Relaxed structures from a DFT study of interstitial H in amorphous InGaZnO4 (cooled at 3 K/ps)

They can include metastable forms and reference structures, such as a clean host or a free molecule. Learned potentials proposed many of the starting structures, and made any amorphous part.

A periodic cell (24 Ga, 24 In, 96 O and 24 Zn atoms), relaxed in r2SCAN:
168
Lattice="12.8775 0 0 0 12.8775 0 0 0 12.8775" pbc="T T T"
O 5.478 1.537 0.318
O 5.288 4.444 0.454
O 10.704 10.719 0.536
O 9.993 1.122 0.612
O 11.177 7.225 0.643
O 8.412 8.957 0.626
O 1.269 10.13 0.738
Zn 11.742 0.582 0.906
In 3.27 4.741 1.017
Zn 9.209 12.153 0.953
O 5.901 8.493 1.072
In 3.434 11.178 1.081
O 9.787 4.491 1.24
Ga 7.653 7.296 1.244
Zn 10.312 8.896 1.186
Zn 12.443 10.729 1.393
O 5.544 11.621 1.402
O 0.611 1.303 1.455
In 2.212 8.216 1.451
Ga 6.056 0.529 1.73
In 8.802 2.544 1.722
O 3.559 6.667 1.74
In 7.014 10.207 1.798
O 1.413 4.235 1.857
Ga 10.538 6.028 1.874
O 7.809 0.676 2.192
Zn 6.06 4.697 2.234
O 9.242 7.283 2.482
O 6.703 6.471 2.632
O 0.713 7.486 2.605
O 3.588 9.389 2.622
O 8.74 11.065 2.555
O 11.822 12.305 2.637
Ga 0.912 2.676 2.66
O 2.539 11.973 2.736
O 7.152 3.302 2.77
O 11.605 9.457 2.816
In 4.994 7.75 2.897
Zn 0.84 12.725 2.947
Zn 0.604 5.599 2.972
O 4.22 4.225 3.08
O 5.167 1.03 3.271
O 11.559 5.463 3.269
Ga 4.164 2.48 3.587
O 2.36 2.058 3.697
O 9.797 2.629 3.706
Ga 12.859 8.586 3.825
O 6.673 9.032 3.77
In 10.499 10.938 3.755
Zn 8.087 12.626 3.841
O 12.423 2.693 3.901
Zn 11.117 1.159 4.128
Ga 10.834 4.127 4.32
In 8.446 7.847 4.276
In 2.966 10.693 4.269
Zn 3.479 5.315 4.574
O 1.609 5.594 4.629
O 6.519 11.725 4.57
In 7.858 3.295 4.66
O 1.167 9.76 4.679
O 9.812 12.656 4.733
O 4.632 6.959 4.844
O 0.739 0.099 4.873
O 9.183 4.869 4.995
O 9.441 9.552 5.001
Ga 6.178 10.084 5.244
Ga 2.275 1.09 5.321
In 5.591 0.471 5.425
O 4.365 2.207 5.474
O 12.519 7.86 5.516
O 3.467 12.518 5.492
O 7.568 1.436 5.595
O 6.28 4.49 5.624
O 4.345 9.903 5.686
O 11.739 4.257 5.95
Ga 1.012 6.671 5.91
Zn 12.811 2.692 5.952
Ga 5.969 6.288 5.975
O 7.696 7.069 6.029
O 11.778 10.669 6.179
O 11.318 1.316 6.306
O 3.682 4.822 6.507
Ga 0.47 9.455 6.46
Ga 4.967 3.547 6.575
Zn 3.928 8.167 6.559
Ga 10 10.227 6.626
In 12.629 12.588 6.644
In 9.296 0.855 6.693
O 1.497 1.973 6.735
Zn 8.678 5.381 6.74
O 2.044 7.943 6.894
O 6.937 9.854 6.91
O 1.43 11.015 7.204
In 3.474 11.653 7.43
O 5.607 12.586 7.449
O 0.622 5.749 7.491
O 5.397 7.235 7.469
O 9.449 11.792 7.5
Ga 11.768 5.044 7.578
Zn 7.773 8.277 7.687
Zn 2.44 4.845 7.945
O 10.178 5.932 7.895
O 9.624 8.973 7.883
O 8.965 2.579 8.062
O 5.638 2.764 8.061
O 7.385 5.032 8.235
Ga 6.232 10.964 8.207
O 12.853 8.934 8.303
O 0.161 0.229 8.704
Zn 1.055 7.369 8.671
O 4.533 10.371 8.732
O 3.2 0.347 8.759
Zn 1.733 1.6 8.757
Ga 7.274 3.289 8.887
O 11.906 3.763 8.899
In 0.568 11 9.132
In 5.188 1.012 9.207
Ga 10.192 3.22 9.285
O 2.179 3.468 9.284
In 5.681 6.254 9.292
O 3.594 5.678 9.386
Ga 9.144 6.173 9.445
In 11.022 8.888 9.441
Ga 9.296 11.427 9.369
O 7.43 11.502 9.429
O 7.662 7.362 9.479
O 11.454 11.017 9.577
O 9.833 0.122 10.122
O 7.045 1.942 10.173
O 9.134 4.51 10.205
O 0.813 6.308 10.233
In 11.831 0.752 10.415
Ga 3.744 3.974 10.419
O 10.266 7.236 10.539
O 1.954 10.429 10.469
Zn 3.856 10.876 10.534
In 0.563 4.045 10.637
O 5.697 4.489 10.556
O 9.474 9.978 10.623
O 4.242 2.209 10.816
O 10.508 2.409 10.921
O 5.073 12.411 10.856
O 0.638 1.953 10.964
Zn 2.75 6.536 11.089
O 4.763 7.134 11.339
O 12.382 9.048 11.313
O 6.463 9.523 11.297
Zn 6.772 11.424 11.295
In 8.266 8.442 11.353
In 8.66 1.194 11.488
Zn 11.193 10.819 11.587
O 2.642 4.62 11.848
In 12.244 6.925 11.753
O 11.957 4.85 11.878
Ga 1.272 9.455 11.853
Ga 4.313 0.797 12.011
Zn 6.223 3.02 12.021
In 9.969 4.149 12.113
Zn 5.978 5.758 12.124
O 12.428 12.505 12.114
Ga 5.151 8.696 12.24
O 1.703 7.696 12.34
O 3.743 9.864 12.329
Zn 1.215 0.812 12.424
O 7.701 6.574 12.422
O 7.901 12.379 12.431
O 8.135 2.965 12.568
O 2.883 12.829 12.708
